Relaxed structures from a DFT study of MoO2N adsorbed on Mo/N-terminated β-Mo2N(001)

They can include metastable forms and reference structures, such as a clean host or a free molecule. Learned potentials proposed many of the starting structures, and made any amorphous part.

A slab (Mo73N37O2), relaxed in rev-vdW-DF2 with the first 72 atoms held:
112
Lattice="12.0037 0 0 -3.0009 9.0027 0 0 0 27.5" pbc="T T F"
Mo 1.511 1.5 6
Mo 7.512 1.5 6
Mo -1.49 4.501 6
Mo 4.511 4.501 6
Mo 1.51 7.502 6
Mo 7.512 7.502 6
N 0.01 0 6.094
N 6.012 0 6.094
N 3.011 3.001 6.094
N 9.013 3.001 6.094
N 0.01 6.002 6.094
N 6.012 6.002 6.094
Mo 4.511 1.5 6.189
Mo 10.513 1.5 6.189
Mo 1.511 4.501 6.189
Mo 7.512 4.501 6.189
Mo -1.49 7.502 6.189
Mo 4.511 7.502 6.189
Mo 3.011 0 7.997
Mo 9.013 0 7.997
Mo 0.01 3.001 7.997
Mo 6.012 3.001 7.997
Mo 3.011 6.002 7.997
Mo 9.013 6.002 7.997
N 1.511 1.5 8.091
N 7.512 1.5 8.091
N -1.49 4.501 8.091
N 4.511 4.501 8.091
N 1.51 7.502 8.091
N 7.512 7.502 8.091
Mo 0.01 0 8.185
Mo 6.012 0 8.185
Mo 3.011 3.001 8.185
Mo 9.013 3.001 8.185
Mo 0.01 6.002 8.185
Mo 6.012 6.002 8.185
Mo 4.511 1.5 9.993
Mo 10.513 1.5 9.993
Mo 1.511 4.501 9.993
Mo 7.512 4.501 9.993
Mo -1.49 7.502 9.993
Mo 4.511 7.502 9.993
N 3.011 0 10.088
N 9.013 0 10.088
N 0.01 3.001 10.088
N 6.012 3.001 10.088
N 3.011 6.002 10.088
N 9.013 6.002 10.088
Mo 1.511 1.5 10.182
Mo 7.512 1.5 10.182
Mo -1.49 4.501 10.182
Mo 4.511 4.501 10.182
Mo 1.51 7.502 10.182
Mo 7.512 7.502 10.182
Mo 0.01 0 11.99
Mo 6.012 0 11.99
Mo 3.011 3.001 11.99
Mo 9.013 3.001 11.99
Mo 0.01 6.002 11.99
Mo 6.012 6.002 11.99
N 4.511 1.5 12.084
N 10.513 1.5 12.084
N 1.511 4.501 12.084
N 7.512 4.501 12.084
N -1.49 7.502 12.084
N 4.511 7.502 12.084
Mo 3.011 0 12.178
Mo 9.013 0 12.178
Mo 0.01 3.001 12.178
Mo 6.012 3.001 12.178
Mo 3.011 6.002 12.178
Mo 9.013 6.002 12.178
N 9.015 3.002 14.044
N 0.012 6.01 14.034
N 6.006 6.003 14.046
N 11.996 0.01 14.058
N 3.011 2.985 14.053
Mo -1.478 4.503 14.08
Mo 4.496 4.5 14.075
Mo 1.503 7.477 14.147
N 3.02 8.997 14.061
Mo 1.545 1.517 14.172
Mo 7.539 1.478 14.158
Mo 10.468 1.471 14.245
Mo 7.511 4.506 14.247
Mo 7.498 7.504 14.167
Mo 4.483 1.48 14.266
Mo 1.503 4.525 14.259
Mo -1.489 7.545 14.254
Mo 4.541 7.526 14.252
Mo 6.032 2.969 15.946
Mo 0.013 0.007 16.041
Mo 6.005 0.021 16.05
Mo 8.927 2.992 16.038
Mo 6.078 6.046 16.042
Mo 8.992 5.997 15.952
Mo 0.006 8.993 15.993
Mo 6.006 8.989 15.976
Mo -0.036 2.98 16.086
Mo 2.938 3.126 16.141
N 4.667 4.481 16.136
Mo 2.987 5.865 16.099
N 10.409 4.514 16.166
Mo 0.031 6.05 16.156
N 1.555 1.457 16.303
N 1.558 7.525 16.285
N 7.519 1.458 16.36
N 7.537 7.546 16.366
N 2.68 4.503 17.694
O -0.112 2.94 18.101
Mo 0.894 4.502 18.102
O -0.082 6.079 18.182

A slab (Mo73N37O2), relaxed in rev-vdW-DF2 with the first 72 atoms held:
112
Lattice="12.0037 0 0 -3.0009 9.0027 0 0 0 27.5" pbc="T T F"
Mo 1.511 1.5 6
Mo 7.512 1.5 6
Mo -1.49 4.501 6
Mo 4.511 4.501 6
Mo 1.51 7.502 6
Mo 7.512 7.502 6
N 0.01 0 6.094
N 6.012 0 6.094
N 3.011 3.001 6.094
N 9.013 3.001 6.094
N 0.01 6.002 6.094
N 6.012 6.002 6.094
Mo 4.511 1.5 6.189
Mo 10.513 1.5 6.189
Mo 1.511 4.501 6.189
Mo 7.512 4.501 6.189
Mo -1.49 7.502 6.189
Mo 4.511 7.502 6.189
Mo 3.011 0 7.997
Mo 9.013 0 7.997
Mo 0.01 3.001 7.997
Mo 6.012 3.001 7.997
Mo 3.011 6.002 7.997
Mo 9.013 6.002 7.997
N 1.511 1.5 8.091
N 7.512 1.5 8.091
N -1.49 4.501 8.091
N 4.511 4.501 8.091
N 1.51 7.502 8.091
N 7.512 7.502 8.091
Mo 0.01 0 8.185
Mo 6.012 0 8.185
Mo 3.011 3.001 8.185
Mo 9.013 3.001 8.185
Mo 0.01 6.002 8.185
Mo 6.012 6.002 8.185
Mo 4.511 1.5 9.993
Mo 10.513 1.5 9.993
Mo 1.511 4.501 9.993
Mo 7.512 4.501 9.993
Mo -1.49 7.502 9.993
Mo 4.511 7.502 9.993
N 3.011 0 10.088
N 9.013 0 10.088
N 0.01 3.001 10.088
N 6.012 3.001 10.088
N 3.011 6.002 10.088
N 9.013 6.002 10.088
Mo 1.511 1.5 10.182
Mo 7.512 1.5 10.182
Mo -1.49 4.501 10.182
Mo 4.511 4.501 10.182
Mo 1.51 7.502 10.182
Mo 7.512 7.502 10.182
Mo 0.01 0 11.99
Mo 6.012 0 11.99
Mo 3.011 3.001 11.99
Mo 9.013 3.001 11.99
Mo 0.01 6.002 11.99
Mo 6.012 6.002 11.99
N 4.511 1.5 12.084
N 10.513 1.5 12.084
N 1.511 4.501 12.084
N 7.512 4.501 12.084
N -1.49 7.502 12.084
N 4.511 7.502 12.084
Mo 3.011 0 12.178
Mo 9.013 0 12.178
Mo 0.01 3.001 12.178
Mo 6.012 3.001 12.178
Mo 3.011 6.002 12.178
Mo 9.013 6.002 12.178
N 6.012 0.004 14.04
N 0.014 5.991 14.027
N 6.012 5.997 14.043
Mo 1.513 7.499 14.037
Mo 7.52 7.5 14.048
N 0 0.01 14.09
N 3.017 2.997 14.067
N 9.001 3.008 14.062
Mo 1.465 1.503 14.168
Mo 4.56 1.548 14.239
Mo 7.474 1.531 14.159
Mo -1.48 4.526 14.173
Mo 4.518 4.502 14.172
Mo 7.465 4.467 14.241
Mo 4.507 7.496 14.246
Mo 10.537 1.526 14.27
Mo 1.48 4.475 14.27
Mo -1.486 7.472 14.26
Mo 8.974 0.023 15.935
Mo 3.017 6.016 15.944
Mo 6.083 0.021 16.035
Mo -0.023 2.979 16.006
Mo 5.999 3.017 15.986
Mo 5.952 5.955 16.041
Mo 0.026 8.953 16.004
Mo 3.014 2.99 16.054
Mo 9.017 3.014 16.05
Mo 0.021 5.958 16.144
Mo 8.998 6.112 16.092
N 1.575 7.51 16.128
N 7.353 7.543 16.102
Mo -2.826 8.899 16.175
N 1.496 1.574 16.325
N 10.478 4.512 16.328
N 7.503 1.559 16.35
N 4.48 4.476 16.364
N 9.359 7.456 17.594
O 0.073 6.249 18.125
Mo -0.901 7.827 18.23
O -0.816 8.884 19.577

A slab (Mo73N37O2), relaxed in rev-vdW-DF2 with the first 72 atoms held:
112
Lattice="12.0037 0 0 -3.0009 9.0027 0 0 0 27.5" pbc="T T F"
Mo 1.511 1.5 6
Mo 7.512 1.5 6
Mo -1.49 4.501 6
Mo 4.511 4.501 6
Mo 1.51 7.502 6
Mo 7.512 7.502 6
N 0.01 0 6.094
N 6.012 0 6.094
N 3.011 3.001 6.094
N 9.013 3.001 6.094
N 0.01 6.002 6.094
N 6.012 6.002 6.094
Mo 4.511 1.5 6.189
Mo 10.513 1.5 6.189
Mo 1.511 4.501 6.189
Mo 7.512 4.501 6.189
Mo -1.49 7.502 6.189
Mo 4.511 7.502 6.189
Mo 3.011 0 7.997
Mo 9.013 0 7.997
Mo 0.01 3.001 7.997
Mo 6.012 3.001 7.997
Mo 3.011 6.002 7.997
Mo 9.013 6.002 7.997
N 1.511 1.5 8.091
N 7.512 1.5 8.091
N -1.49 4.501 8.091
N 4.511 4.501 8.091
N 1.51 7.502 8.091
N 7.512 7.502 8.091
Mo 0.01 0 8.185
Mo 6.012 0 8.185
Mo 3.011 3.001 8.185
Mo 9.013 3.001 8.185
Mo 0.01 6.002 8.185
Mo 6.012 6.002 8.185
Mo 4.511 1.5 9.993
Mo 10.513 1.5 9.993
Mo 1.511 4.501 9.993
Mo 7.512 4.501 9.993
Mo -1.49 7.502 9.993
Mo 4.511 7.502 9.993
N 3.011 0 10.088
N 9.013 0 10.088
N 0.01 3.001 10.088
N 6.012 3.001 10.088
N 3.011 6.002 10.088
N 9.013 6.002 10.088
Mo 1.511 1.5 10.182
Mo 7.512 1.5 10.182
Mo -1.49 4.501 10.182
Mo 4.511 4.501 10.182
Mo 1.51 7.502 10.182
Mo 7.512 7.502 10.182
Mo 0.01 0 11.99
Mo 6.012 0 11.99
Mo 3.011 3.001 11.99
Mo 9.013 3.001 11.99
Mo 0.01 6.002 11.99
Mo 6.012 6.002 11.99
N 4.511 1.5 12.084
N 10.513 1.5 12.084
N 1.511 4.501 12.084
N 7.512 4.501 12.084
N -1.49 7.502 12.084
N 4.511 7.502 12.084
Mo 3.011 0 12.178
Mo 9.013 0 12.178
Mo 0.01 3.001 12.178
Mo 6.012 3.001 12.178
Mo 3.011 6.002 12.178
Mo 9.013 6.002 12.178
N 0.016 0.002 14.041
N 6.008 0.005 14.046
N 2.997 3.003 14.048
N 9.031 2.993 14.039
N 6.018 5.995 14.047
Mo 7.492 1.505 14.087
Mo 4.516 4.523 14.129
N 0.006 5.999 14.051
Mo 1.529 7.511 14.125
Mo 7.514 7.484 14.066
Mo 1.505 1.501 14.165
Mo 10.56 1.536 14.242
Mo -1.475 4.487 14.16
Mo 4.526 1.509 14.264
Mo 1.484 4.48 14.254
Mo 7.497 4.491 14.262
Mo -1.484 7.502 14.255
Mo 4.497 7.487 14.268
Mo 0.061 0.008 16.038
Mo 0.023 3 15.973
Mo 3.009 2.975 16.038
Mo 6.01 3.014 15.956
Mo 9.015 3.041 16.03
Mo -0.019 5.986 16.047
Mo 3.027 6.033 15.998
Mo 9.037 6.003 15.953
Mo 0.009 8.993 15.962
Mo 9.026 0 16.067
N 7.482 1.58 16.193
Mo 5.903 6.047 16.225
N 1.468 7.485 16.242
N 7.596 7.462 16.165
Mo 3.071 8.908 16.225
N -1.473 4.478 16.349
N 4.469 4.475 16.254
N 1.523 1.502 16.351
N 9.052 0.017 18.024
Mo 4.779 7.761 18.046
O 5.746 6.103 18.173
O 3.124 8.733 18.173
